Relaxed structures: Pm-3m LaPb3(111) on Fd-3m Ge(111)

1 cell of LaPb3(111) on 3 of Ge(111), with [1-10] along [1-21]; the film is strained by −0.4% and −0.4% in the plane and +0.5% along its normal. The learned potential PET-MAD placed the film on the substrate, for up to three pairs of terminations. DFT then relaxed up to 6 Å on each side of the interface, with the rest of the substrate held and the rest of the film rigid, and the same atoms of each slab alone.

The strained slab of Pm-3m LaPb3(111) alone (5 La and 15 Pb atoms), relaxed in r2SCAN+rVV10:
20
Lattice="0 6.9296 0 -6.0012 -3.4648 0 0 0 25.6" pbc="T T F"
Pb -5.935 -2.311 7.038
Pb -3.06 -0.638 7.021
Pb -3.069 2.965 7.038
La -0.026 4.617 7.303
Pb -1.034 -0.475 9.896
Pb -3.933 1.199 9.896
Pb -1.022 2.894 9.928
La -4.002 -2.268 10.101
Pb -5.006 -0.542 12.798
La -2.006 1.19 12.798
Pb -5.006 2.923 12.798
Pb -2.006 4.655 12.798
La -0.011 4.659 15.525
Pb -2.97 -0.473 15.673
Pb -0.082 1.198 15.672
Pb -2.975 2.868 15.671
La -4.014 -2.261 18.269
Pb -1.019 -0.511 18.548
Pb -3.982 1.206 18.561
Pb -1.016 2.92 18.554
